Relaxed crystal structures

GaAl3N4 (Cm), relaxed in r2SCAN+rVV10:
{"group": "Cm", "cell": {"a": 11.421, "b": 3.121, "c": 5.403, "beta": 118.23}, "sites": [["Ga", "2a", 0, 0, 0], ["Al", "2a", 0.2479, 0, 0.5825], ["Al", "2a", 0.4992, 0, 0.4999], ["Al", "2a", 0.7503, 0, 0.0836], ["N", "2a", 0.1937, 0, 0.1936], ["N", "2a", 0.4357, 0, 0.7633], ["N", "2a", 0.6886, 0, 0.69], ["N", "2a", 0.9389, 0, 0.2791]]}

BaIr2GaAl (P4/nmm), relaxed in r2SCAN+rVV10:
{"group": "P4/nmm", "origin": 2, "cell": {"a": 4.232, "c": 11.968}, "sites": [["Ba", "2c", 0.25, 0.25, 0.6518], ["Ga", "2c", 0.25, 0.25, 0.2395], ["Al", "2c", 0.25, 0.25, -0.0085], ["Ir", "4f", 0.75, 0.25, 0.1252]]}

CaIr2GaAl (P4/nmm), relaxed in r2SCAN+rVV10:
{"group": "P4/nmm", "origin": 2, "cell": {"a": 4.188, "c": 10.073}, "sites": [["Ca", "2c", 0.25, 0.25, 0.6341], ["Ga", "2c", 0.25, 0.25, 0.294], ["Al", "2c", 0.25, 0.25, -0.0077], ["Ir", "4f", 0.75, 0.25, 0.1499]]}

SrIr3GaAl2 (P4/nmm), relaxed in r2SCAN+rVV10:
{"group": "P4/nmm", "origin": 2, "cell": {"a": 4.199, "c": 13.963}, "sites": [["Sr", "2c", 0.25, 0.25, 0.609], ["Ga", "2c", 0.25, 0.25, 0.3195], ["Al", "2c", 0.25, 0.25, 0.108], ["Al", "2c", 0.25, 0.25, 0.8855], ["Ir", "2a", 0.75, 0.25, 0], ["Ir", "4f", 0.75, 0.25, 0.2154]]}

NaIr3GaAl2 (P4/nmm), relaxed in r2SCAN+rVV10:
{"group": "P4/nmm", "origin": 2, "cell": {"a": 4.189, "c": 12.782}, "sites": [["Na", "2c", 0.25, 0.25, 0.591], ["Ga", "2c", 0.25, 0.25, 0.3425], ["Al", "2c", 0.25, 0.25, 0.1167], ["Al", "2c", 0.25, 0.25, 0.8744], ["Ir", "2a", 0.75, 0.25, 0], ["Ir", "4f", 0.75, 0.25, 0.2347]]}

NaIr4GaAl2Ge (P4/nmm), relaxed in r2SCAN+rVV10:
{"group": "P4/nmm", "origin": 2, "cell": {"a": 4.157, "c": 16.091}, "sites": [["Na", "2c", 0.25, 0.25, 0.5706], ["Ge", "2c", 0.25, 0.25, 0.3759], ["Al", "2c", 0.25, 0.25, 0.1915], ["Al", "2c", 0.25, 0.25, 0.8018], ["Ga", "2c", 0.25, 0.25, -0.001], ["Ir", "4f", 0.75, 0.25, 0.0958], ["Ir", "4f", 0.75, 0.25, 0.286]]}

KIr4GaAl2Ge (P4/nmm), relaxed in r2SCAN+rVV10:
{"group": "P4/nmm", "origin": 2, "cell": {"a": 4.168, "c": 17.448}, "sites": [["K", "2c", 0.25, 0.25, 0.5764], ["Ge", "2c", 0.25, 0.25, 0.3452], ["Al", "2c", 0.25, 0.25, 0.1763], ["Al", "2c", 0.25, 0.25, 0.817], ["Ga", "2c", 0.25, 0.25, -0.001], ["Ir", "4f", 0.75, 0.25, 0.0881], ["Ir", "4f", 0.75, 0.25, 0.2633]]}

KIr4GaAl2Ge (P4/nmm), relaxed in r2SCAN:
{"group": "P4/nmm", "origin": 2, "cell": {"a": 4.179, "c": 17.885}, "sites": [["K", "2c", 0.25, 0.25, 0.5842], ["Ge", "2c", 0.25, 0.25, 0.3369], ["Al", "2c", 0.25, 0.25, 0.1722], ["Al", "2c", 0.25, 0.25, 0.8209], ["Ga", "2c", 0.25, 0.25, -0.001], ["Ir", "4f", 0.75, 0.25, 0.0862], ["Ir", "4f", 0.75, 0.25, 0.2574]]}

CsIr4GaAl2Ge (P4/nmm), relaxed in r2SCAN+rVV10:
{"group": "P4/nmm", "origin": 2, "cell": {"a": 4.168, "c": 18.5}, "sites": [["Cs", "2c", 0.25, 0.25, 0.5773], ["Ge", "2c", 0.25, 0.25, 0.3251], ["Ga", "2c", 0.25, 0.25, 0.1646], ["Al", "2c", 0.25, 0.25, 0.8284], ["Al", "2c", 0.25, 0.25, -0.001], ["Ir", "4f", 0.75, 0.25, 0.0816], ["Ir", "4f", 0.75, 0.25, 0.2478]]}

CsRu4GaAl2Ge (P4/nmm), relaxed in r2SCAN+rVV10:
{"group": "P4/nmm", "origin": 2, "cell": {"a": 4.236, "c": 17.875}, "sites": [["Cs", "2c", 0.25, 0.25, 0.5768], ["Ge", "2c", 0.25, 0.25, 0.3176], ["Ga", "2c", 0.25, 0.25, 0.1608], ["Al", "2c", 0.25, 0.25, 0.8312], ["Al", "2c", 0.25, 0.25, -0.0014], ["Ru", "4f", 0.75, 0.25, 0.0822], ["Ru", "4f", 0.75, 0.25, 0.2477]]}

CsIr4Ga2Al2 (P4/nmm), relaxed in r2SCAN+rVV10:
{"group": "P4/nmm", "origin": 2, "cell": {"a": 4.208, "c": 18.272}, "sites": [["Cs", "2c", 0.25, 0.25, 0.5772], ["Ga", "2c", 0.25, 0.25, 0.3219], ["Ga", "2c", 0.25, 0.25, 0.1652], ["Al", "2c", 0.25, 0.25, 0.8282], ["Al", "2c", 0.25, 0.25, -0.0009], ["Ir", "4f", 0.75, 0.25, 0.0816], ["Ir", "4f", 0.75, 0.25, 0.2464]]}

RbIr4GaAl2Ge (P4/nmm), relaxed in r2SCAN+rVV10:
{"group": "P4/nmm", "origin": 2, "cell": {"a": 4.165, "c": 18.102}, "sites": [["Rb", "2c", 0.25, 0.25, 0.5794], ["Ge", "2c", 0.25, 0.25, 0.3333], ["Ga", "2c", 0.25, 0.25, 0.1685], ["Al", "2c", 0.25, 0.25, 0.8245], ["Al", "2c", 0.25, 0.25, -0.001], ["Ir", "4f", 0.75, 0.25, 0.0834], ["Ir", "4f", 0.75, 0.25, 0.2534]]}

RbIr4GaAl2Si (P4/nmm), relaxed in r2SCAN:
{"group": "P4/nmm", "origin": 2, "cell": {"a": 4.154, "c": 20.289}, "sites": [["Rb", "2c", 0.25, 0.25, 0.6169], ["Si", "2c", 0.25, 0.25, 0.2912], ["Ga", "2c", 0.25, 0.25, 0.1511], ["Al", "2c", 0.25, 0.25, 0.8415], ["Al", "2c", 0.25, 0.25, -0.001], ["Ir", "4f", 0.75, 0.25, 0.0756], ["Ir", "4f", 0.75, 0.25, 0.2306]]}

RbIr4GaAl2Ge (P4/nmm), relaxed in r2SCAN+rVV10:
{"group": "P4/nmm", "origin": 2, "cell": {"a": 4.196, "c": 35.522}, "sites": [["Rb", "2c", 0.25, 0.25, 0.6605], ["Rb", "2c", 0.25, 0.25, 0.4171], ["Ge", "2c", 0.25, 0.25, 0.2969], ["Ge", "2c", 0.25, 0.25, 0.5361], ["Ga", "2c", 0.25, 0.25, 0.2129], ["Ga", "2c", 0.25, 0.25, 0.7832], ["Al", "2c", 0.25, 0.25, 0.0425], ["Al", "2c", 0.25, 0.25, 0.9574], ["Al", "2c", 0.25, 0.25, 0.1276], ["Al", "2c", 0.25, 0.25, 0.8719], ["Ir", "2a", 0.75, 0.25, 0], ["Ir", "2b", 0.75, 0.25, 0.5], ["Ir", "4f", 0.75, 0.25, 0.0843], ["Ir", "4f", 0.75, 0.25, 0.1687], ["Ir", "4f", 0.75, 0.25, 0.2557]]}

RbIr4GaAl2Ge (I4mm), relaxed in r2SCAN+rVV10:
{"group": "I4mm", "cell": {"a": 4.166, "c": 18.061}, "sites": [["Rb", "2a", 0, 0, 0.75], ["Ge", "2a", 0, 0, 0.1586], ["Ga", "2a", 0, 0, 0.3405], ["Al", "2a", 0, 0, 0.9922], ["Al", "2a", 0, 0, 0.5064], ["Ir", "4b", 0, 0.5, 0.0855], ["Ir", "4b", 0, 0.5, 0.9161]]}
